Relaxed structures: amorphous Ge32As20Se28Te20

A learned potential made each cell by melting and quenching, and DFT then relaxed it at 0 K.

A cell of the glass, with its volume free (20 As, 32 Ge, 28 Se and 20 Te atoms), relaxed in r2SCAN+rVV10:
100
Lattice="14.2472 0 0 0 14.2472 0 0 0 14.2472" pbc="T T T"
Se 9.82 13.86 0.162
As 12.176 2.726 0.281
As 0.378 3.228 0.289
Se 3.113 0.134 0.924
Te 4.857 3.99 0.902
Se 0.251 9.584 1.079
Te 3.974 9.244 1.219
As 12.343 0.508 1.479
Ge 9.955 6.671 1.833
Se 7.386 1.127 1.945
Ge 13.783 5.428 2.002
As 3.384 5.996 1.967
Se 7.736 7.847 2.132
Ge 13.44 7.894 2.489
Ge 2.469 12.639 2.488
Se 11.194 8.654 2.612
As 1.99 10.123 2.588
Ge 5.875 10.632 2.564
Se 0.018 1.339 2.843
Ge 6.232 3.023 2.842
Se 1.596 5.125 3.348
Te 8.827 12.099 3.32
Se 4.697 12.7 3.365
Te 12.966 11.688 3.769
Te 8.25 4.22 3.896
Se 12.269 4.796 3.86
Ge 8.085 0.221 4.035
Ge 7.099 6.551 3.986
Ge 0.604 13.506 3.981
Te 4.508 6.493 4.291
Se 4.767 2.283 4.578
Se 10.223 1.101 4.803
Ge 1.262 2.423 5.053
Te 14.128 8.259 5.179
As 5.93 10.369 5.547
Ge 6.261 0.777 5.733
Ge 8.305 11.121 5.677
Ge 13.18 5.865 5.773
Te 2.652 10.623 5.963
Se 7.981 7.158 6.131
Se 10.217 9.778 6.136
Ge 11.702 11.663 6.077
As 4.187 13.738 6.302
Te 0.645 0.176 6.405
Ge 12.096 2.612 6.457
Ge 2.293 8.062 6.686
Ge 10.527 13.787 6.654
Te 0.334 4.038 7.104
Ge 6.226 8.467 7.067
Te 4.855 4.664 7.187
Se 10.378 4.225 7.266
As 11.297 6.407 7.256
Se 8.356 12.908 7.276
As 4.675 11.529 7.396
Se 13.362 11.043 7.753
Te 7.552 1.751 8.038
Se 3.644 1.007 8.158
Ge 4.469 6.982 8.253
Te 11.611 0.863 8.569
As 0.871 8.275 8.764
Ge 6.491 4.009 9.065
Se 7.133 9.331 9.14
Se 1.999 12.475 9.178
As 12.504 6.553 9.521
Ge 5.502 0.944 9.625
Se 8.099 5.641 9.692
As 12.177 10.878 9.824
Te 10.709 8.518 9.919
Ge 2.554 6.958 9.96
Ge 6.299 7.222 9.956
Ge 1.595 10.25 9.979
Te 1.508 4.616 10.465
Se 12.912 3.052 10.671
As 11.203 4.796 10.661
As 5.501 13.057 10.824
Te 9.077 12.308 10.919
Ge 3.033 13.192 11.219
Te 5.47 2.967 11.255
As 3.669 10.006 11.274
Se 13.918 10.45 11.411
Se 2.102 1.084 11.64
Te 9.243 2.372 11.651
Ge 7.414 10.316 11.994
As 12.844 13.741 11.952
As 3.124 7.852 12.245
Ge 11.755 1.728 12.313
Te 5.641 7.08 12.483
Ge 9.758 9.146 12.488
Ge 8.353 0.139 12.557
Ge 10.936 12.47 12.799
Se 13.809 6.841 12.965
Se 2.876 11.563 12.961
As 1.244 5.136 13.073
Ge 11.79 5.402 13.07
As 5.978 13.986 13.092
Se 9.786 6.931 13.455
Se 11.346 10.373 13.805
Ge 1.258 0.921 13.892
Te 6.798 11.754 14.241
As 13.797 13.413 14.195

A cell of the glass, with its volume free (20 As, 32 Ge, 28 Se and 20 Te atoms), relaxed in r2SCAN+rVV10:
100
Lattice="14.4738 0 0 0 14.4738 0 0 0 14.4738" pbc="T T T"
Te 10.179 5.999 0.036
Se 0.036 0.556 0.225
As 6.522 5.041 0.315
Ge 11.35 8.298 0.637
As 13.81 8.226 0.712
Se 11.204 13.112 1.023
Se 3.818 13.483 1.039
As 4.504 5.893 1.5
Ge 8.102 6.373 1.619
Ge 5.153 8.349 1.608
Ge 12.851 2.023 1.659
As 6.865 2.953 1.674
Se 7.499 8.668 1.738
As 9.371 2.497 1.885
Ge 1.807 14.418 1.905
Ge 2.435 2.306 2.078
Te 0.377 3.76 2.535
Se 10.65 9.183 2.687
As 13.905 11.562 2.97
Se 8.704 0.588 3.215
Se 11.865 5.384 3.222
Te 4.224 10.054 3.35
Ge 12.064 13.201 3.256
Ge 9.903 4.15 3.685
Se 12.803 0.88 3.843
Te 4.172 2.781 3.891
Se 8.087 5.682 3.919
Se 8.208 11.641 3.933
Te 1.354 12.965 4.044
Te 2.704 6.708 4.433
Ge 11.114 7.421 4.416
Se 13.58 7.844 4.723
Ge 10.324 12.332 4.867
Ge 13.508 10.184 4.971
Ge 2.02 4.093 5.07
As 7.996 9.669 5.321
Ge 5.527 9.08 5.41
Ge 8.869 1.211 5.512
As 5.052 6.593 5.496
Te 10.451 3.164 6.007
Se 1.079 10.484 6.184
Te 6.518 2.005 6.34
As 11.489 10.669 6.335
Se 9.589 13.748 6.693
Te 13.694 4.449 6.896
Te 0.241 1.786 6.994
Se 4.347 9.895 7.355
Te 11.738 6.882 7.487
As 8.268 10.605 7.588
Te 3.504 3.889 7.698
Ge 4.08 6.485 7.841
Se 1.879 7.49 7.843
Te 12.624 12.53 7.806
Se 7.967 8.261 8.102
As 5.242 13.508 8.181
Ge 0.013 10.74 8.292
Ge 6.022 11.21 8.412
As 2.76 13.429 8.529
Ge 7.272 2.767 8.681
Se 7.407 5.133 8.688
Ge 0.7 5.704 8.8
Ge 13.01 8.716 9.004
Te 11.274 1.35 9.191
Ge 0.256 2.417 9.487
Se 11.017 5.527 9.516
Ge 12.506 3.559 9.835
As 2.102 4.059 9.927
Te 1.974 11.332 9.924
Se 11.081 9.54 10.106
Ge 8.977 1.89 10.2
Se 5.531 2.287 10.229
As 4.494 7.42 10.152
Ge 6.799 8.369 10.193
As 2.782 0.677 10.338
Ge 5.907 14.417 10.386
As 13.876 6.99 10.521
Se 6.285 10.624 10.722
Se 8.251 14.162 10.844
Se 0.464 0.459 10.861
Ge 7.545 5.25 11.087
As 1.239 8.243 11.558
Te 4.905 5.334 11.712
Se 8.239 7.395 11.834
Te 12.076 12.968 11.819
Se 9.071 3.629 11.922
As 4.092 13.737 11.935
Ge 12.028 10.372 12.125
Se 12.651 3.639 12.226
Ge 12.4 6.044 12.516
As 1.472 6.097 12.753
Ge 14.158 9.444 13.098
Se 10.307 9.887 13.671
Ge 3.622 6.724 13.8
Te 4.078 9.268 13.835
Ge 4.464 0.701 13.939
Te 0.858 11.554 14.034
Te 6.979 1.269 14.129
Ge 13.186 13.057 14.165
Se 3.162 2.682 14.25
As 14.145 5.956 14.354

A cell of the glass, with its volume free (20 As, 32 Ge, 28 Se and 20 Te atoms), relaxed in r2SCAN+rVV10:
100
Lattice="14.3481 0 0 0 14.3481 0 0 0 14.3481" pbc="T T T"
Ge 1.09 9.443 0.091
As 3.486 8.841 0.334
Te 10.092 9.817 0.336
Ge 0.099 13.363 0.89
Ge 3.419 6.487 1.089
Te 10.748 7.225 1.105
Te 1.739 2.447 1.35
Ge 10.166 3.338 1.257
Se 10.664 1.016 1.467
Te 12.182 12.232 1.571
Se 12.29 4.216 1.938
Se 4.71 14.203 1.882
Ge 12.891 1.856 1.994
Ge 6.826 7.72 2.166
Se 14.249 9.47 2.16
Se 1.587 6.009 2.493
As 3.333 9.952 2.541
Ge 4.777 2.263 2.602
As 8.181 4.06 2.583
Se 5.231 5.973 2.592
Se 7.346 1.823 3.139
Ge 9.096 7.229 3.113
Se 0.918 13.475 3.209
Ge 1.656 8.275 3.29
Ge 5.591 9.438 3.391
Se 6.867 11.506 3.355
Ge 0.553 1.622 3.68
As 12.818 13.131 3.955
As 9.729 5.035 4.263
Se 10.046 9.145 4.296
Se 9.991 12.891 4.402
Ge 5.317 13.508 4.609
Te 3.481 1.215 4.912
Ge 8.641 10.981 4.9
Se 13.315 7.398 5.207
Ge 7.31 0.614 5.402
As 12.88 11.042 5.391
Se 5.775 8.374 5.505
Se 0.893 10.728 5.577
As 1.145 8.258 5.694
Te 10.572 2.292 5.877
Se 8.308 5.604 6.109
Se 3.918 5.289 6.352
Se 0.517 3.913 6.527
Te 4.102 12.081 6.541
Ge 9.449 14.227 6.504
Ge 2.866 3.151 6.7
Te 13.863 0.485 6.786
Se 6.456 2.325 6.84
Ge 8.547 3.422 7.062
Ge 5.769 10.202 7.061
Se 7.963 11.193 7.18
Ge 12.601 7.236 7.496
Ge 13.069 12.45 7.478
Te 10.527 8.764 7.801
As 5.113 5.157 8.442
Se 6.572 7.033 8.442
As 11.899 5.097 8.451
Ge 14.074 3.925 8.767
Se 0.039 8.103 8.798
Se 3.169 8.512 8.829
Ge 1.942 13.795 8.844
Ge 13.322 1.54 9.139
Te 0.501 11.414 9.13
Te 3.236 2.338 9.229
As 5.472 9.055 9.265
Se 9.118 3.689 9.411
Te 11.205 12.7 9.358
As 10.893 1.004 9.481
Ge 3.357 6.295 9.749
Se 7.161 0.269 9.872
Ge 4.869 0.53 10.433
Ge 1.251 5.136 10.408
As 10.934 8.554 10.39
Te 3.707 12.607 10.519
As 7.357 2.563 10.63
As 11.687 6.151 10.679
Se 0.362 0.41 10.764
Ge 14.01 6.908 10.854
Te 8.594 7.62 11.064
Ge 13.425 12.54 11.214
Se 4.282 6.844 11.876
As 11.084 0.91 11.968
As 7.243 11.218 11.994
Te 12.078 3.333 12.438
Ge 8.88 1.963 12.496
Se 1.621 4 12.487
As 4.162 1.251 12.699
Te 9.259 12.664 12.949
Ge 8.175 9.164 13.082
Te 13.674 7.968 13.196
As 9.721 4.144 13.312
Ge 3.562 5.098 13.34
Te 1.503 11.932 13.579
Te 5.492 3.32 13.668
Te 5.51 11.574 13.867
Ge 5.675 14.167 14.012
As 8.106 0.313 14.207
Se 6.688 7.609 14.154
As 14.205 1.295 14.298

A cell of the glass, with its volume free (20 As, 32 Ge, 28 Se and 20 Te atoms), relaxed in r2SCAN+rVV10:
100
Lattice="14.2843 0 0 0 14.2843 0 0 0 14.2843" pbc="T T T"
Te 12.942 3.927 0.211
Ge 12.764 6.574 0.215
Te 9.825 0.94 0.291
Se 7.177 3.465 0.333
Se 6.815 7.167 0.334
Se 4.709 10.469 0.376
Te 8.801 11.087 0.669
As 2.264 6.347 0.797
Te 1.617 12.555 0.817
Ge 5.1 2.121 0.876
Te 10.381 6.882 1.269
As 0.405 7.941 1.252
Ge 1.001 4.27 1.474
Se 1.919 2.095 1.908
As 11.591 13.087 1.876
Te 6.011 14.083 2.237
Ge 5.863 7.743 2.387
Ge 8.424 0.588 2.46
Te 12.902 1.083 2.553
Ge 6.984 3.867 2.612
Ge 4.451 11.462 2.66
Ge 11.83 3.757 2.848
Ge 3.439 7.282 2.807
Se 4.713 3.45 2.946
Te 2.399 9.659 3.092
Te 12.779 10.91 3.055
Ge 13.787 7.125 3.435
Ge 11.394 7.531 3.622
Se 14.172 4.656 3.67
Se 8.571 2.556 3.838
Te 7.5 6.194 3.792
Te 6.449 9.91 3.808
Te 9.829 13.094 3.777
Se 1.483 13.587 3.962
As 10.72 9.85 4.284
As 14.204 0.968 4.867
Te 3.196 5.975 4.982
Se 10.997 5.982 5.36
Se 0.154 8.091 5.436
Ge 5.751 5.867 5.916
As 10.951 1.292 6.125
Ge 5.841 8.407 6.054
Ge 2.557 13.486 6.057
Te 5.064 12.77 6.201
As 12.665 13.76 6.191
Se 8.275 12.362 6.567
Te 11.674 9.96 6.741
As 3.672 9.356 6.815
Te 2.662 1.692 6.883
Ge 12.565 7.158 6.952
Te 8.256 8.571 7.058
Se 1.091 11.907 7.069
Ge 8.99 0.22 7.309
As 6.972 1.656 7.337
Te 13.58 3.879 7.253
As 8.451 3.516 7.979
Se 1.636 6.562 8.204
Ge 9.407 10.771 8.196
As 4.682 11.115 8.203
As 11.698 2.359 8.286
Ge 13.315 0.463 8.376
Se 6.74 4.904 8.856
Se 10.337 6.13 8.947
As 3.396 8.007 8.9
Ge 1.217 1.428 9.024
As 2.443 11.902 9.037
As 2.723 4.605 9.1
As 5.902 0.81 9.469
Se 13.766 9.399 9.478
Ge 8.011 6.963 9.591
As 0.491 3.692 9.688
Se 9.508 14.261 9.737
Ge 1.84 9.685 9.916
Ge 7.27 12.924 9.94
Se 12.849 13.074 10.035
Ge 8.925 2.38 10.187
As 2.523 0.141 10.683
Se 10.262 9.603 10.862
Se 6.814 2.155 11.24
Ge 10.64 5.543 11.174
As 2.989 5.755 11.309
Ge 12.467 9.191 11.464
Ge 0.359 13.542 11.495
Te 11.025 3.026 11.706
Se 6.795 9.397 11.723
Se 5.291 5.629 11.77
Se 12.765 6.723 12.031
Se 2.375 9.836 12.231
Se 8.671 6.051 12.279
Se 6.879 13.278 12.513
As 3.319 1.584 12.583
Te 1.85 3.736 12.598
Ge 0.782 11.512 12.845
Ge 5.042 7.814 13
Ge 8.983 8.618 12.951
Se 13.748 0.786 13.109
Ge 9.451 12.965 13.063
Se 12.987 10.433 13.421
Ge 6.671 11.065 13.5
Ge 1.597 0.753 14.202

A cell of the glass, with its volume free (20 As, 32 Ge, 28 Se and 20 Te atoms), relaxed in r2SCAN+rVV10:
100
Lattice="14.3559 0 0 0 14.3559 0 0 0 14.3559" pbc="T T T"
As 10.751 6.989 0.045
As 4.245 1.059 0.065
Ge 2.393 13.705 0.131
Se 14.12 8.918 0.475
Te 6.447 8.37 0.629
Se 8.87 13.426 0.584
Te 3.443 4.804 0.766
Ge 13.093 6.793 0.904
As 10.086 9.224 0.906
Te 3.143 11.299 0.948
Ge 12.284 10.181 1.375
Se 0.481 14.348 1.456
Ge 3.742 7.342 1.575
Se 5.39 14.096 1.76
As 7.538 2.42 2.129
Se 9.804 3.222 2.468
Se 14.339 3.432 2.635
As 6.44 4.544 3.002
Se 9.272 6.449 2.995
Ge 1.175 1.499 3.142
Ge 4.012 4.014 3.134
Ge 6.986 9.183 3.079
Ge 1.753 7.514 3.27
As 9.485 8.81 3.257
Se 3.531 1.702 3.523
Se 13.052 10.858 3.536
Se 11.66 14.351 3.498
Te 13.348 6.804 3.594
Te 5.839 11.387 3.791
Ge 10.285 1.811 4.286
As 5.763 7.601 4.554
Ge 0.025 4.522 4.841
Se 2.106 9.403 4.824
Te 2.731 5.503 4.884
Se 9.42 11.57 5.007
Ge 4.454 9.599 5.221
Ge 11.419 10.269 5.203
Se 7.154 4.267 5.286
Ge 8.649 6.187 5.295
Se 0.809 0.648 5.369
Ge 12.831 0.68 5.408
Te 8.224 1.118 5.702
Se 11.871 2.807 5.821
As 7.512 8.165 6.228
Se 10.711 5.973 6.501
Ge 9.315 13.309 6.621
Ge 11.28 8.275 6.8
Se 13.03 11.444 6.914
Se 4.862 1.311 6.957
As 5.447 13.081 7.268
Se 13.479 8.128 7.631
Te 5.03 10.281 7.64
Te 11.903 13.666 7.57
Se 4.262 6.752 8.011
Se 1.855 3.906 8.174
Ge 6.652 6.849 8.15
Ge 4.26 4.343 8.514
Te 7.823 4.567 8.587
Te 10.029 9.621 8.611
Se 1.08 0.227 8.675
Te 7.743 12.893 8.659
Ge 12.713 9.966 9.107
As 4.849 1.525 9.299
Se 1.679 10.847 9.347
Ge 2.368 2.041 9.512
As 4.778 13.424 9.773
Te 10.44 2.265 9.921
Se 13.196 4.893 10.045
As 6.999 8.428 10.033
Ge 2.27 13.027 10.004
As 4.59 8.44 10.464
As 10.224 6.469 10.57
Te 1.163 7.658 10.569
Ge 7.006 4.18 11.073
Ge 11.242 4.323 11.232
Te 4.346 4.629 11.306
Ge 0.376 10.121 11.347
Se 10.81 13.317 11.336
As 13.836 1.152 11.641
Ge 13.619 6.435 11.802
Te 7.955 6.692 11.932
Se 4.744 10.546 11.881
Te 1.634 2.633 12.016
Te 8.556 10.471 12.066
Ge 7.631 1.732 12.167
As 11.57 7.864 12.18
Ge 10.237 1.108 12.329
Te 0.792 13.209 12.332
Ge 4.877 6.99 12.511
As 5.514 0.067 12.569
Ge 2.525 10.13 13.036
Ge 10.072 12.185 13.286
As 12.428 1.556 13.641
As 11.86 3.932 13.641
Ge 6.456 10.644 13.641
Se 2.724 7.722 13.662
As 14.111 5.032 13.8
Te 7.516 3.549 14.129
Se 12.268 12.014 14.215
Ge 6.578 13.073 14.307

A cell of the glass, with its volume free (20 As, 32 Ge, 28 Se and 20 Te atoms), relaxed in r2SCAN+rVV10:
100
Lattice="14.2485 0 0 0 14.2485 0 0 0 14.2485" pbc="T T T"
Ge 3.475 0.749 0.198
As 5.787 14.115 0.167
As 7.534 6.156 0.338
Te 10.588 4.031 0.371
Te 9.2 10.542 0.564
Ge 6.593 2.107 0.865
Te 1.276 9.971 1.324
As 12.761 4.778 1.576
Ge 12.107 7.144 1.629
Ge 8.466 8.109 1.572
Ge 6.748 11.048 1.578
Se 3.828 7.009 1.87
Se 8.444 1.46 2.25
As 5.325 3.629 2.402
Ge 3.804 9.434 2.434
As 6.169 13.277 2.509
Te 11.655 0.417 2.627
Ge 9.148 3.733 2.553
As 7.187 5.266 2.632
Te 2.767 0.855 2.709
Ge 13.543 8.814 2.759
Se 11.964 10.564 2.794
Se 10.156 7.268 3.042
Se 6.928 9.209 3.096
As 3.804 12.679 3.073
As 13.706 13.345 3.549
Se 13.956 2.911 4.266
Te 9.366 11.875 4.513
Se 2.84 5.12 4.681
Te 6.131 2.627 4.755
Se 14.025 7.684 4.792
As 1.527 10.988 4.84
Ge 12.013 11.984 4.845
Ge 10.503 1.179 4.905
Se 3.173 9.175 4.948
Te 10.215 3.769 4.965
Ge 0.057 0.772 5.324
Ge 5.333 10.483 5.374
Se 4.376 12.879 5.465
Ge 1.236 3.786 5.842
Ge 4.774 4.475 5.979
Te 8.49 14.019 5.954
Se 5.826 6.633 6.116
Ge 0.136 9.579 6.232
Te 9.519 6.958 6.635
Ge 2.142 12.662 6.623
Te 12.066 0.188 6.728
Se 12.338 10.594 6.799
Te 2.158 1.586 6.894
Se 0.053 5.529 7.142
Se 5.147 10.131 7.777
Ge 7.286 6.654 8.063
Se 8.643 10.281 8.126
As 11.502 7.528 8.239
Ge 2.88 10.808 8.183
Te 3.916 3.819 8.329
Ge 2.656 6.328 8.348
Se 1.116 9.128 8.379
Ge 9.699 3.774 8.472
Se 13.147 2.451 8.635
Te 5.596 0.44 8.757
Se 7.499 4.525 9.164
Ge 13.814 4.631 9.305
As 8.229 12.387 9.33
Te 14.078 12.837 9.51
Ge 6.507 8.586 9.616
Ge 10.11 9.064 9.565
As 10.721 12.635 9.856
Se 9.655 1.81 10.01
Te 11.445 5.638 10.118
Se 4.43 7.145 10.324
Ge 14.001 1.061 10.372
Te 1.587 5.381 10.71
Te 3.615 11.34 10.692
Se 1.988 1.441 11.063
As 11.138 10.619 11.139
As 5.667 0.843 11.24
Te 8.68 7.729 11.405
Se 7.197 11.675 11.382
Ge 1.237 12.096 11.603
Ge 8.022 1.506 11.732
As 5.245 3.351 11.788
Ge 3.54 8.814 11.823
Se 0.103 10.057 11.954
Ge 11.142 13.922 11.981
As 12.496 1.73 12.161
Ge 8.925 10.265 12.167
Ge 13.481 6.83 12.453
Ge 1.598 14.234 12.927
As 5.699 8.825 13.002
As 7.336 3.426 13.141
Se 9.186 0.029 13.244
Ge 1.332 8.428 13.203
Se 12.5 12.706 13.589
Te 3.531 3.304 13.789
Se 11.709 8.039 13.755
Se 14.125 4.912 13.886
As 13.65 0.546 14.028
As 5.122 6.693 14.151
Se 4.979 10.747 14.219
